Relaxed structures from a DFT study of interstitial H in amorphous InGaZnO4

They can include metastable forms and reference structures, such as a clean host or a free molecule. Learned potentials proposed many of the starting structures, and made any amorphous part.

A periodic cell (Ga24HIn24O96Zn24, charge +1), relaxed in r2SCAN:
169
Lattice="12.8387 0 0 0 12.8387 0 0 0 12.8387" pbc="T T T"
O 2.464 6.066 0.146
O 12.625 9.372 0.148
In 12.648 12.601 0.195
O 6.581 3.743 0.263
O 9.813 6.566 0.44
In 6.566 12.229 0.356
Zn 3.052 10.556 0.516
Zn 11.345 2.788 0.597
O 9.944 9.742 0.563
O 7.112 10.012 0.563
In 0.824 7.671 0.688
In 1.596 2.375 0.835
In 8.534 8.244 0.756
Ga 5.168 2.747 0.917
Zn 9.405 11.592 0.884
O 2.758 8.557 0.984
O 5.429 0.978 1.132
O 4.979 6.251 1.168
O 1.506 11.649 1.323
O 4.772 11.173 1.405
Zn 8.355 3.612 1.46
O 12.598 1.549 1.591
Ga 3.417 5.251 1.623
O 11.21 11.933 1.594
Zn 11.62 9.995 1.745
O 10.522 4.022 2.031
Zn 10.902 5.985 1.953
O 7.96 12.306 1.967
O 1.922 4.043 2.092
O 12.744 6.691 2.299
Zn 4.232 12.784 2.287
O 2.645 1.214 2.376
O 4.574 3.698 2.439
In 6.216 9.957 2.502
O 7.612 8.227 2.646
O 7.574 5.206 2.735
O 7.501 2.369 2.801
Zn 6.073 6.801 2.775
Ga 3.096 8.171 2.835
Zn 11.686 0.41 3.004
Ga 1.705 12.457 2.951
O 2.835 6.334 3.073
Ga 8.272 0.761 3.231
O 4.864 8.474 3.202
O 10.061 6.706 3.533
O 1.682 9.092 3.508
O 11.315 9.35 3.543
O 10.105 1.395 3.597
In 2.976 2.824 3.646
In 0.783 5.227 3.584
Ga 10.647 3.194 3.665
In 6.285 3.813 3.715
Zn 12.812 8.151 3.821
Zn 9.324 8.447 3.758
O 3.21 11.928 3.968
Ga 8.738 5.657 4.13
O 0.357 12.777 4.091
O 12.342 3.623 4.261
O 5.378 5.721 4.355
O 6.098 10.601 4.455
O 9.318 3.97 4.716
O 2.324 4.37 4.832
O 8.181 12.714 4.831
O 4.392 1.966 4.884
Zn 2.25 10.27 4.905
Ga 3.566 5.78 4.954
O 0.098 6.658 5.013
Zn 5.088 9.002 5.177
O 9.017 9.516 5.265
Zn 4.17 0.043 5.406
O 3.431 7.508 5.491
In 10.989 10.09 5.55
Zn 9.767 0.677 5.718
Ga 7.082 11.497 5.704
O 6.708 3.757 5.765
O 8.177 6.336 5.755
O 10.994 12.115 5.778
O 0.614 10.367 6.001
Ga 8.473 3.32 6.238
O 3.697 10.038 6.239
In 0.143 12.413 6.211
In 12.538 3.234 6.299
In 6.162 6.086 6.409
O 5.835 12.783 6.448
O 10.669 2.414 6.471
In 4.811 3.025 6.621
O 6.147 8.175 6.574
O 0.663 1.501 6.742
O 4.2 5.037 6.697
Zn 8.044 8.75 6.718
Ga 12.779 6.503 6.784
O 2.764 12.683 6.935
O 8.42 1.575 7.008
O 0.716 4.79 7.147
O 11.458 8.976 7.237
Zn 9.351 6.098 7.318
O 7.418 10.619 7.328
In 3.09 8.182 7.369
Ga 6.837 0.879 7.691
O 11.246 5.935 7.687
O 0.991 7.735 7.683
Ga 3.31 11.125 7.684
O 3.132 2.69 7.848
O 8.758 4.254 7.823
Ga 2.051 1.253 7.903
Ga 0.27 9.738 7.876
O 6.025 2.467 8.18
O 12.564 11.541 8.238
In 2.449 4.605 8.255
O 8.863 7.735 8.278
Zn 6 9.714 8.304
In 10.012 2.28 8.46
O 2.153 9.904 8.497
O 6.179 5.85 8.584
O 3.002 6.484 8.833
O 4.605 8.487 8.924
Zn 10.527 8.76 8.915
O 4.569 11.152 8.995
O 11.914 3.158 9.114
In 7.078 3.976 9.233
Ga 11.762 5.006 9.201
O 7.124 0.112 9.315
Ga 4.759 6.703 9.411
O 10.318 0.489 9.5
O 1.337 0.773 9.525
Ga 1.078 7.532 9.614
Ga 11.396 11.842 9.587
O 0.545 5.749 9.723
O 12.668 8.951 9.73
O 10.036 10.538 9.811
Zn 5.339 12.619 10.024
O 8.697 2.73 10.072
O 7.161 9.371 10.098
In 8.11 11.313 10.071
In 8.105 7.412 10.195
Zn 3.548 9.774 10.209
O 2.34 3.72 10.293
O 3.938 0.946 10.633
O 10.591 5.264 10.592
In 0.1 2.108 10.667
O 5.504 3.485 10.701
O 7.713 5.377 10.826
Ga 3.789 2.776 10.942
O 10.088 8.061 10.86
Ga 2.374 12.832 10.899
O 2.074 8.137 11.076
O 4.629 6.395 11.203
Zn 0.748 9.944 11.249
O 12.153 11.416 11.28
In 9.453 1.243 11.385
Zn 9.189 4.201 11.376
O 2.435 11.068 11.38
O 6.105 11.421 11.363
H 6.019 3.36 11.539
In 1.258 5.08 11.606
Zn 10.89 9.775 11.665
Ga 10.877 6.66 11.77
Ga 6.242 9.501 11.794
O 11.464 1.286 11.924
O 4.46 9.157 11.894
O 8.584 12.338 12.023
O 1.393 0.936 12.127
O 7.12 7.661 12.143
O 12.611 6.48 12.223
Ga 3.536 7.558 12.25
O 0.223 3.462 12.336
In 6.22 5.706 12.381
O 9.398 2.903 12.781
O 3.579 3.037 12.784

A periodic cell (Ga24HIn24O96Zn24, charge +1), relaxed in HSE06:
169
Lattice="12.8387 0 0 0 12.8387 0 0 0 12.8387" pbc="T T T"
O 2.471 6.067 0.124
O 6.573 3.758 0.249
O 12.625 9.355 0.158
In 12.652 12.609 0.203
O 9.836 6.606 0.449
In 6.559 12.232 0.38
Zn 3.032 10.563 0.526
Zn 11.352 2.798 0.602
O 9.93 9.757 0.568
O 7.097 10.017 0.574
In 0.819 7.658 0.694
In 1.601 2.378 0.829
In 8.535 8.258 0.755
Ga 5.172 2.749 0.907
Zn 9.408 11.614 0.88
O 2.744 8.549 0.975
O 5.431 0.983 1.135
O 4.99 6.23 1.16
O 1.499 11.668 1.337
O 4.765 11.176 1.41
Zn 8.354 3.603 1.454
O 12.609 1.557 1.587
Ga 3.417 5.257 1.61
O 11.218 11.937 1.588
Zn 11.611 9.999 1.752
O 10.525 4.014 2.045
Zn 10.892 5.983 1.969
O 7.968 12.335 1.953
O 1.935 4.044 2.077
O 12.753 6.676 2.301
Zn 4.225 12.79 2.289
O 2.638 1.228 2.378
O 4.587 3.689 2.434
In 6.193 9.937 2.493
O 7.612 8.225 2.628
O 7.503 2.371 2.802
O 7.585 5.197 2.754
Zn 6.074 6.789 2.77
Ga 3.093 8.163 2.825
Zn 11.688 0.417 2.995
Ga 1.696 12.483 2.962
O 2.838 6.331 3.058
Ga 8.273 0.767 3.234
O 4.857 8.464 3.191
O 1.694 9.082 3.516
O 10.106 1.396 3.602
In 2.993 2.836 3.63
In 0.787 5.217 3.578
O 10.056 6.684 3.555
O 11.328 9.338 3.555
Ga 10.648 3.191 3.678
In 6.288 3.816 3.702
Zn 12.826 8.135 3.836
Zn 9.316 8.424 3.756
O 3.197 11.947 3.971
O 0.346 12.784 4.097
Ga 8.744 5.63 4.153
O 12.343 3.624 4.266
O 5.375 5.711 4.348
O 6.101 10.585 4.432
O 9.324 3.947 4.742
O 2.325 4.371 4.804
O 8.177 12.709 4.823
O 4.363 1.972 4.895
Ga 3.568 5.775 4.945
Zn 2.249 10.279 4.906
O 0.109 6.63 5.017
Zn 5.086 8.992 5.177
O 9.026 9.475 5.27
Zn 4.148 0.062 5.427
O 3.423 7.492 5.497
In 10.968 10.084 5.545
Zn 9.768 0.673 5.714
O 6.691 3.735 5.741
Ga 7.06 11.499 5.684
O 8.17 6.289 5.773
O 10.983 12.095 5.783
O 0.631 10.398 6.019
Ga 8.438 3.322 6.245
O 3.696 10.025 6.244
In 0.113 12.415 6.214
In 12.562 3.203 6.283
In 6.15 6.067 6.398
O 5.846 12.797 6.431
O 10.715 2.378 6.495
O 6.144 8.135 6.549
In 4.808 3.017 6.62
O 0.691 1.481 6.73
O 4.196 5.014 6.671
Zn 8.019 8.741 6.717
Ga 12.8 6.463 6.787
O 8.432 1.579 7.002
O 2.803 12.683 6.978
O 0.72 4.751 7.16
O 11.455 9.025 7.245
Zn 9.353 6.093 7.338
O 7.382 10.598 7.287
In 3.082 8.17 7.364
Ga 6.85 0.875 7.681
O 11.258 5.929 7.689
O 0.983 7.723 7.677
Ga 3.308 11.103 7.69
O 3.136 2.686 7.849
O 8.753 4.241 7.824
Ga 2.059 1.248 7.913
Ga 0.264 9.762 7.876
O 6.046 2.468 8.155
In 2.465 4.596 8.245
O 8.858 7.733 8.299
Zn 5.992 9.733 8.322
O 12.561 11.561 8.255
In 10.019 2.288 8.455
O 2.147 9.887 8.489
O 6.146 5.804 8.556
O 3.012 6.47 8.802
O 4.607 8.473 8.902
Zn 10.513 8.793 8.91
O 4.556 11.135 9.009
O 11.896 3.168 9.158
In 7.074 3.975 9.227
Ga 11.764 5.013 9.21
O 7.112 0.078 9.29
Ga 4.759 6.692 9.39
O 10.346 0.522 9.521
O 1.334 0.804 9.539
Ga 1.061 7.545 9.6
Ga 11.389 11.853 9.6
O 0.541 5.764 9.728
O 12.667 8.966 9.727
O 10.018 10.568 9.824
Zn 5.332 12.607 10.029
O 8.698 2.733 10.062
O 7.169 9.39 10.121
In 8.104 11.334 10.129
In 8.127 7.441 10.221
Zn 3.529 9.753 10.207
O 2.385 3.76 10.287
O 3.928 0.945 10.628
O 10.592 5.296 10.595
In 0.073 2.097 10.679
O 5.525 3.454 10.697
O 7.7 5.403 10.807
Ga 2.365 0.003 10.905
Ga 3.799 2.777 10.937
O 10.098 8.077 10.871
O 2.089 8.144 11.039
O 4.641 6.409 11.187
Zn 9.183 4.22 11.344
Zn 0.74 9.95 11.253
O 12.144 11.424 11.294
In 9.462 1.272 11.386
O 2.424 11.078 11.382
O 6.119 11.437 11.387
H 6.029 3.366 11.54
In 1.268 5.08 11.589
Zn 10.889 9.787 11.677
Ga 10.892 6.677 11.778
Ga 6.236 9.511 11.803
O 11.46 1.29 11.946
O 4.463 9.152 11.889
O 8.586 12.378 12.024
O 1.384 0.936 12.134
O 12.627 6.479 12.22
Ga 3.525 7.56 12.225
O 7.133 7.667 12.151
O 0.248 3.462 12.318
In 6.216 5.717 12.365
O 9.407 2.933 12.763
O 3.585 3.021 12.777

A periodic cell (Ga24HIn24O96Zn24, charge -1), relaxed in r2SCAN:
169
Lattice="12.8387 0 0 0 12.8387 0 0 0 12.8387" pbc="T T T"
In 12.575 12.566 0.12
O 2.426 6.094 0.17
O 12.805 9.448 0.266
O 9.799 6.513 0.445
In 6.487 12.477 0.371
O 6.614 3.779 0.504
Zn 3.055 10.596 0.485
Zn 11.284 2.738 0.574
O 9.971 9.586 0.572
O 7.179 10.046 0.559
In 0.851 7.679 0.729
In 8.469 8.164 0.7
Zn 9.252 11.406 0.807
In 1.554 2.365 0.868
Ga 5.146 2.792 0.942
O 2.807 8.577 1.001
O 4.962 6.218 1.117
O 1.509 11.71 1.305
O 5.331 1.059 1.397
O 4.76 11.215 1.447
O 12.528 1.511 1.549
Zn 8.378 3.58 1.474
O 11.113 11.905 1.508
Ga 3.396 5.26 1.634
Zn 11.607 9.981 1.689
O 7.963 12.332 1.923
Zn 10.864 5.971 1.979
O 10.468 4.009 2.09
O 1.875 4.06 2.119
O 12.725 6.673 2.309
Zn 4.161 12.766 2.406
O 2.534 1.244 2.457
O 4.52 3.73 2.5
In 6.236 9.989 2.454
O 7.623 8.234 2.629
Zn 6.083 6.783 2.71
O 7.592 5.251 2.822
Ga 3.123 8.19 2.839
Zn 11.61 0.358 2.914
O 7.564 2.387 2.913
Ga 1.623 12.465 2.958
O 2.824 6.357 3.083
Ga 8.287 0.743 3.237
O 4.895 8.491 3.174
O 1.693 9.099 3.506
O 11.306 9.359 3.518
O 10.114 1.375 3.646
In 0.749 5.244 3.637
O 10.079 6.706 3.591
In 2.939 2.857 3.687
Ga 10.622 3.185 3.717
In 6.275 3.851 3.699
Zn 9.323 8.465 3.706
Zn 12.811 8.162 3.788
O 3.138 11.964 4.016
O 0.23 12.683 4.069
Ga 8.755 5.667 4.205
O 12.324 3.62 4.301
O 5.377 5.77 4.35
O 6.165 10.571 4.447
O 9.344 3.985 4.829
O 8.23 12.654 4.817
O 2.306 4.422 4.875
Ga 3.57 5.824 4.947
Zn 2.265 10.264 4.913
O 4.308 1.997 4.979
O 0.062 6.707 5.033
Zn 5.108 9.012 5.147
O 9.053 9.471 5.286
Zn 4.146 0.08 5.447
O 3.458 7.572 5.454
In 11.037 10.022 5.546
Zn 9.784 0.652 5.735
Ga 7.119 11.477 5.711
O 6.644 3.776 5.771
O 8.165 6.35 5.819
O 10.942 12.023 5.934
O 0.618 10.354 5.986
O 3.731 10.077 6.232
In 0.106 12.404 6.206
In 12.521 3.234 6.346
Ga 8.377 3.319 6.272
In 6.145 6.121 6.429
O 5.848 12.74 6.42
O 10.708 2.307 6.531
O 6.153 8.23 6.595
O 0.709 1.49 6.669
In 4.731 3.126 6.676
O 4.202 5.144 6.7
Zn 8.076 8.704 6.722
Ga 12.588 6.747 6.801
O 8.369 1.571 6.974
O 2.831 12.72 7.005
O 11.607 8.711 7.101
O 0.542 4.875 7.197
Zn 9.257 6.03 7.432
In 3.145 8.179 7.358
O 7.491 10.637 7.386
Ga 6.782 0.893 7.671
O 1.083 7.717 7.677
Ga 3.361 11.137 7.705
O 11.162 6.062 7.817
Ga 2.038 1.277 7.915
O 3.018 2.795 7.855
O 8.694 4.2 7.875
Ga 0.346 9.694 7.864
O 5.95 2.451 8.197
O 12.657 11.503 8.211
O 8.844 7.731 8.302
Zn 5.997 9.681 8.32
In 2.23 4.635 8.381
In 9.973 2.237 8.495
O 2.203 9.904 8.485
O 6.218 5.894 8.61
O 2.986 6.465 8.865
O 4.594 8.461 8.926
Zn 10.654 8.555 8.873
O 4.619 11.144 9.014
O 11.901 3.154 9.108
Ga 11.775 5.009 9.201
O 7.115 0.094 9.275
O 10.193 0.351 9.381
In 6.986 3.918 9.371
Ga 4.749 6.668 9.421
O 10.157 10.409 9.412
O 1.316 0.787 9.524
Ga 11.415 11.817 9.493
Ga 1.176 7.512 9.614
In 8.274 11.263 9.586
O 12.695 8.88 9.659
O 0.572 5.737 9.753
O 8.684 2.653 10.102
O 7.162 9.465 10.077
Zn 5.363 12.632 10.081
In 8.041 7.427 10.211
Zn 3.529 9.792 10.241
O 2.2 3.656 10.383
O 3.946 1.023 10.633
O 10.648 5.248 10.639
In 0.091 2.136 10.691
O 5.347 3.851 10.711
O 7.776 5.349 10.84
Ga 2.389 0.048 10.908
O 10.035 8.089 10.857
Ga 3.833 2.888 10.956
O 2.098 8.19 11.086
O 4.582 6.477 11.211
O 12.082 11.341 11.212
Zn 0.645 9.887 11.278
In 9.275 1.043 11.431
Zn 9.238 4.133 11.369
O 2.396 11.111 11.364
Zn 10.448 10.055 11.518
O 5.97 11.517 11.501
In 1.185 5.082 11.689
O 9.091 11.745 11.652
O 11.385 1.223 11.807
Ga 10.849 6.705 11.777
Ga 6.266 9.651 11.786
O 4.48 9.227 11.911
O 1.347 0.947 12.13
O 7.045 7.65 12.092
In 6.102 5.473 12.226
O 12.598 6.566 12.215
H 7.496 0.978 12.269
Ga 3.576 7.614 12.293
O 0.143 3.461 12.403
O 9.423 2.856 12.791
O 3.549 3.055 12.826

A periodic cell (Ga24HIn24O96Zn24, charge -1), relaxed in HSE06:
169
Lattice="12.8387 0 0 0 12.8387 0 0 0 12.8387" pbc="T T T"
O 2.435 6.085 0.127
In 12.586 12.582 0.171
O 12.784 9.405 0.269
In 6.553 12.432 0.341
O 9.827 6.568 0.449
O 6.616 3.778 0.48
Zn 3.017 10.585 0.491
Zn 11.312 2.769 0.603
O 9.963 9.623 0.636
O 7.138 10.044 0.57
In 0.845 7.648 0.722
In 8.479 8.19 0.712
In 1.573 2.366 0.845
Ga 5.177 2.76 0.926
Zn 9.343 11.465 0.915
O 2.787 8.553 0.982
O 4.972 6.179 1.094
O 5.365 1.016 1.324
O 1.493 11.707 1.327
O 4.753 11.199 1.382
Zn 8.366 3.587 1.467
O 12.567 1.536 1.583
Ga 3.405 5.248 1.6
O 11.185 11.9 1.588
Zn 11.639 9.966 1.738
O 7.98 12.365 1.92
Zn 10.863 5.977 1.984
O 1.901 4.049 2.082
O 10.502 4.012 2.1
O 12.74 6.656 2.306
O 2.572 1.244 2.42
In 6.185 9.957 2.435
Zn 4.185 12.75 2.356
O 4.553 3.697 2.48
O 7.601 8.219 2.609
Zn 6.079 6.761 2.695
O 7.602 5.232 2.823
Ga 3.104 8.162 2.826
O 7.555 2.385 2.897
Zn 11.652 0.391 2.971
O 2.83 6.334 3.048
Ga 1.649 12.493 2.962
Ga 8.283 0.754 3.248
O 4.871 8.466 3.161
O 1.694 9.075 3.512
O 10.113 1.385 3.649
In 2.978 2.843 3.649
In 0.772 5.207 3.592
O 10.067 6.695 3.591
O 11.324 9.336 3.565
Ga 10.63 3.187 3.722
In 6.284 3.845 3.688
Zn 9.296 8.438 3.714
Zn 12.819 8.131 3.832
O 3.161 11.96 3.986
O 0.294 12.75 4.102
Ga 8.759 5.642 4.207
O 12.332 3.614 4.304
O 5.372 5.743 4.335
O 6.109 10.581 4.395
O 9.347 3.965 4.825
O 2.323 4.394 4.813
O 8.203 12.657 4.815
Ga 3.574 5.794 4.936
Zn 2.256 10.273 4.903
O 4.296 1.982 4.969
O 0.093 6.63 5.02
Zn 5.099 8.993 5.141
O 9.007 9.456 5.265
Zn 4.127 0.074 5.45
O 3.413 7.527 5.456
In 10.952 10.055 5.547
Zn 9.763 0.665 5.742
O 6.648 3.75 5.746
Ga 7.064 11.47 5.67
O 8.169 6.295 5.821
O 10.955 12.059 5.843
O 0.65 10.396 6.015
O 3.718 10.051 6.236
In 0.094 12.402 6.22
In 12.538 3.189 6.324
Ga 8.376 3.332 6.277
In 6.145 6.077 6.41
O 5.846 12.769 6.4
O 6.136 8.151 6.536
O 10.721 2.323 6.558
O 0.703 1.467 6.712
In 4.755 3.078 6.659
O 4.203 5.08 6.672
Zn 8.026 8.713 6.73
Ga 12.763 6.486 6.79
O 8.389 1.581 6.977
O 2.828 12.703 7.018
O 0.682 4.76 7.164
O 11.503 8.941 7.188
In 3.089 8.17 7.337
O 7.38 10.587 7.291
Zn 9.312 6.045 7.407
Ga 6.809 0.876 7.656
O 11.237 5.944 7.717
O 1.011 7.7 7.661
Ga 3.319 11.106 7.7
Ga 2.046 1.261 7.93
O 3.07 2.743 7.868
O 8.699 4.211 7.872
Ga 0.275 9.741 7.866
O 5.99 2.448 8.173
O 12.594 11.551 8.243
O 8.857 7.716 8.312
Zn 5.968 9.719 8.316
In 2.343 4.599 8.38
In 9.968 2.289 8.504
O 2.152 9.879 8.467
O 6.181 5.857 8.575
O 2.993 6.468 8.812
O 4.571 8.476 8.871
Zn 10.562 8.713 8.889
O 4.551 11.152 9.035
O 11.877 3.184 9.177
Ga 11.753 5.027 9.234
O 7.101 0.067 9.251
In 6.979 3.929 9.352
Ga 4.75 6.695 9.376
O 10.301 0.505 9.499
O 10.031 10.524 9.541
Ga 11.362 11.857 9.538
O 1.322 0.822 9.551
Ga 1.112 7.536 9.594
O 0.561 5.749 9.728
O 12.672 8.916 9.682
In 8.125 11.282 9.958
O 8.672 2.699 10.106
O 7.128 9.392 10.071
Zn 5.343 12.623 10.074
In 8.072 7.426 10.226
Zn 3.484 9.773 10.22
O 2.282 3.712 10.366
O 10.59 5.349 10.607
O 3.948 1.004 10.669
In 0.021 2.09 10.707
O 5.367 3.839 10.709
O 7.74 5.385 10.825
Ga 2.375 0.052 10.921
O 10.026 8.15 10.895
Ga 3.857 2.879 10.962
O 2.099 8.183 11.037
O 4.612 6.519 11.174
Zn 0.626 9.908 11.285
O 12.073 11.375 11.254
Zn 9.218 4.191 11.354
O 2.377 11.115 11.368
O 6.202 11.474 11.397
In 9.297 1.134 11.471
In 1.203 5.078 11.641
Zn 10.486 10.087 11.597
Ga 10.865 6.762 11.78
Ga 6.254 9.552 11.806
O 9.123 11.853 11.794
O 11.385 1.244 11.923
O 4.459 9.236 11.893
O 1.334 0.941 12.141
O 7.067 7.67 12.111
H 7.479 1.013 12.24
In 6.072 5.449 12.196
O 12.611 6.551 12.192
Ga 3.547 7.614 12.246
O 0.179 3.46 12.362
O 9.444 2.931 12.784
O 3.573 3.039 12.823

A periodic cell (Ga24HIn24O96Zn24, charge +1), relaxed in r2SCAN:
169
Lattice="12.8387 0 0 0 12.8387 0 0 0 12.8387" pbc="T T T"
O 2.392 6.047 0.125
O 12.617 9.385 0.157
In 12.67 12.513 0.259
O 9.773 6.541 0.432
In 6.557 12.198 0.35
O 6.661 3.804 0.511
O 7.093 9.982 0.527
Zn 3.064 10.538 0.494
O 9.914 9.706 0.56
Zn 11.324 2.715 0.681
In 0.808 7.676 0.687
In 8.471 8.199 0.69
In 1.613 2.335 0.775
Ga 5.237 2.745 0.915
Zn 9.408 11.565 0.891
O 4.927 6.208 1.043
O 2.747 8.541 0.975
O 5.459 0.965 1.136
O 1.526 11.606 1.345
O 4.773 11.158 1.395
Zn 8.388 3.642 1.506
O 12.648 1.544 1.643
Ga 3.392 5.216 1.58
O 11.203 11.897 1.641
Zn 11.58 9.952 1.755
O 1.893 4.016 2.045
Zn 10.865 5.99 1.958
O 7.964 12.297 1.953
O 10.497 4.011 2.064
O 12.72 6.682 2.288
Zn 4.242 12.777 2.274
O 2.656 1.192 2.356
O 4.552 3.67 2.45
In 6.21 9.921 2.478
O 7.604 8.212 2.605
Zn 6.056 6.742 2.671
O 7.571 5.246 2.806
Ga 3.085 8.151 2.821
O 7.532 2.369 2.869
Zn 11.696 0.409 3.024
O 2.817 6.311 3.037
Ga 1.717 12.454 2.956
Ga 8.272 0.742 3.234
O 4.862 8.43 3.16
O 1.675 9.076 3.496
O 10.111 1.388 3.609
In 2.955 2.81 3.626
In 0.759 5.213 3.561
O 10.066 6.707 3.561
O 11.291 9.334 3.554
Ga 10.621 3.194 3.71
In 6.273 3.821 3.701
Zn 9.298 8.45 3.714
Zn 12.8 8.149 3.814
O 3.218 11.914 3.966
O 0.366 12.754 4.099
Ga 8.738 5.678 4.181
O 12.322 3.63 4.275
O 5.355 5.721 4.333
O 6.086 10.581 4.425
O 9.305 3.982 4.767
O 2.303 4.369 4.81
O 8.205 12.676 4.823
O 4.318 1.954 4.929
Ga 3.548 5.784 4.894
Zn 2.246 10.271 4.879
O 0.09 6.656 4.994
Zn 5.075 8.984 5.138
O 8.972 9.514 5.232
Zn 4.168 0.026 5.407
O 3.412 7.509 5.455
In 10.939 10.095 5.541
Zn 9.772 0.681 5.707
Ga 7.093 11.46 5.672
O 6.658 3.756 5.777
O 8.168 6.349 5.8
O 10.993 12.11 5.813
O 0.628 10.362 5.995
O 3.698 10.061 6.224
In 0.15 12.405 6.212
In 12.53 3.237 6.312
Ga 8.413 3.317 6.252
In 6.14 6.077 6.388
O 5.85 12.76 6.421
O 10.678 2.387 6.464
O 6.114 8.165 6.549
O 0.674 1.507 6.716
In 4.783 2.997 6.652
O 4.173 5.024 6.666
Zn 8.024 8.711 6.692
Ga 12.727 6.539 6.76
O 8.414 1.567 7.01
O 2.772 12.718 6.959
O 0.681 4.826 7.134
O 11.434 8.985 7.219
In 3.072 8.229 7.321
O 7.42 10.598 7.301
Zn 9.317 6.075 7.372
Ga 6.836 0.843 7.679
O 11.223 5.957 7.692
O 0.965 7.752 7.656
Ga 3.298 11.142 7.679
O 8.718 4.228 7.847
Ga 2.032 1.287 7.909
O 3.091 2.748 7.939
Ga 0.261 9.726 7.852
In 2.485 4.712 8.097
O 5.991 2.409 8.207
O 12.601 11.534 8.237
O 8.856 7.749 8.278
Zn 5.992 9.743 8.267
In 10.011 2.32 8.445
O 2.152 9.907 8.488
O 6.179 5.875 8.563
O 2.996 6.572 8.758
O 4.605 8.543 8.903
Zn 10.508 8.781 8.908
O 4.569 11.187 8.976
O 11.926 3.189 9.071
Ga 11.782 5.022 9.185
O 7.165 0.094 9.309
In 7.03 3.935 9.295
Ga 4.769 6.766 9.346
O 1.333 0.842 9.545
O 10.738 0.699 9.619
Ga 1.091 7.54 9.591
Ga 11.437 11.822 9.586
O 0.573 5.744 9.72
O 12.651 8.944 9.711
O 10.02 10.607 9.761
Zn 5.354 12.629 10.015
O 8.722 2.678 10.075
O 7.134 9.355 10.083
In 8.066 11.265 10.111
In 8.069 7.399 10.178
Zn 3.551 9.798 10.196
O 2.822 4.208 10.386
O 3.956 0.992 10.6
In 12.624 1.866 10.621
H 3.436 4.956 10.631
O 10.615 5.262 10.583
O 5.573 3.731 10.785
O 7.782 5.377 10.783
Ga 2.383 0.039 10.899
O 10.053 8.095 10.861
Ga 4.055 2.801 10.969
O 4.502 6.348 11.112
O 2.039 8.146 11.083
Zn 0.773 9.929 11.23
O 12.166 11.383 11.283
In 9.414 1.241 11.441
Zn 9.207 4.192 11.371
O 2.456 11.096 11.356
O 6.08 11.402 11.352
In 1.107 5.074 11.642
Zn 10.909 9.766 11.683
Ga 10.818 6.67 11.756
Ga 6.211 9.442 11.779
O 4.428 9.131 11.879
O 8.58 12.304 12.013
O 1.332 0.862 12.132
O 11.371 1.174 12.148
O 7.027 7.595 12.093
O 0.228 3.337 12.183
In 6.121 5.46 12.194
O 12.54 6.499 12.248
Ga 3.522 7.524 12.261
O 9.411 2.92 12.786
O 3.623 2.99 12.785
